Relaxed crystal structures

YZn10Al2 (Fmmm), relaxed in r2SCAN:
{"group": "Fmmm", "cell": {"a": 5.3, "b": 12.329, "c": 12.335}, "sites": [["Y", "4a", 0, 0, 0], ["Zn", "8d", 0.25, 0, 0.25], ["Zn", "16m", 0, 0.108, 0.3893], ["Zn", "16m", 0, 0.1769, 0.1779], ["Al", "8e", 0.25, 0.25, 0]]}

ZnGaAl (P3m1), relaxed in r2SCAN:
{"group": "P3m1", "cell": {"a": 2.869, "c": 6.687}, "sites": [["Zn", "1a", 0, 0, 0], ["Al", "1b", "1/3", "2/3", 0.3268], ["Ga", "1c", "2/3", "1/3", 0.6649]]}

ZnGaAl (P3m1), relaxed in PBEsol:
{"group": "P3m1", "cell": {"a": 2.86, "c": 6.733}, "sites": [["Zn", "1a", 0, 0, 0], ["Al", "1b", "1/3", "2/3", 0.3259], ["Ga", "1c", "2/3", "1/3", 0.6682]]}

Zn3GaAl5 (P3m1), relaxed in r2SCAN:
{"group": "P3m1", "cell": {"a": 2.822, "c": 20.331}, "sites": [["Zn", "1a", 0, 0, 0], ["Zn", "1b", "1/3", "2/3", 0.1048], ["Zn", "1c", "2/3", "1/3", 0.2095], ["Al", "1a", 0, 0, 0.3186], ["Al", "1b", "1/3", "2/3", 0.4321], ["Al", "1c", "2/3", "1/3", 0.5461], ["Al", "1a", 0, 0, 0.6595], ["Al", "1b", "1/3", "2/3", 0.7737], ["Ga", "1c", "2/3", "1/3", 0.8883]]}

Zn4GaAl (P-6m2), relaxed in r2SCAN:
{"group": "P-6m2", "cell": {"a": 2.689, "c": 14.874}, "sites": [["Ga", "1a", 0, 0, 0], ["Zn", "2h", "1/3", "2/3", 0.1746], ["Zn", "2g", 0, 0, 0.3338], ["Al", "1d", "1/3", "2/3", 0.5]]}

Zn4GaAl (P-3m1), relaxed in r2SCAN:
{"group": "P-3m1", "cell": {"a": 2.783, "c": 13.532}, "sites": [["Ga", "1a", 0, 0, 0], ["Zn", "2d", "1/3", "2/3", 0.1717], ["Zn", "2d", "2/3", "1/3", 0.3326], ["Al", "1b", 0, 0, 0.5]]}

Zn4GaAl7 (P3m1), relaxed in r2SCAN:
{"group": "P3m1", "cell": {"a": 2.811, "c": 27.351}, "sites": [["Zn", "1a", 0, 0, 0], ["Al", "1b", "1/3", "2/3", 0.082], ["Al", "1c", "2/3", "1/3", 0.167], ["Zn", "1a", 0, 0, 0.2492], ["Al", "1b", "1/3", "2/3", 0.3313], ["Al", "1c", "2/3", "1/3", 0.4162], ["Zn", "1a", 0, 0, 0.4982], ["Al", "1b", "1/3", "2/3", 0.5802], ["Al", "1c", "2/3", "1/3", 0.665], ["Zn", "1a", 0, 0, 0.747], ["Al", "1b", "1/3", "2/3", 0.8293], ["Ga", "1c", "2/3", "1/3", 0.9157]]}

MgZnGa (P63mc), relaxed in r2SCAN:
{"group": "P6_3mc", "cell": {"a": 4.286, "c": 6.587}, "sites": [["Mg", "2a", 0, 0, 0.25], ["Zn", "2b", "1/3", "2/3", 0.0433], ["Ga", "2b", "1/3", "2/3", 0.4683]]}

CuZn2Ga (Fm-3m), relaxed in r2SCAN:
{"group": "Fm-3m", "cell": {"a": 6.084}, "sites": [["Cu", "4a", 0, 0, 0], ["Ga", "4b", 0.5, 0.5, 0.5], ["Zn", "8c", 0.25, 0.25, 0.25]]}

Zn (Im-3m), relaxed in r2SCAN:
{"group": "Im-3m", "cell": {"a": 3.067}, "sites": [["Zn", "2a", 0, 0, 0]]}

HgZn2Al3 (P-3m1), relaxed in r2SCAN:
{"group": "P-3m1", "cell": {"a": 2.9, "c": 13.834}, "sites": [["Hg", "1a", 0, 0, 0], ["Zn", "2d", "1/3", "2/3", 0.1803], ["Al", "2d", "2/3", "1/3", 0.3375], ["Al", "1b", 0, 0, 0.5]]}
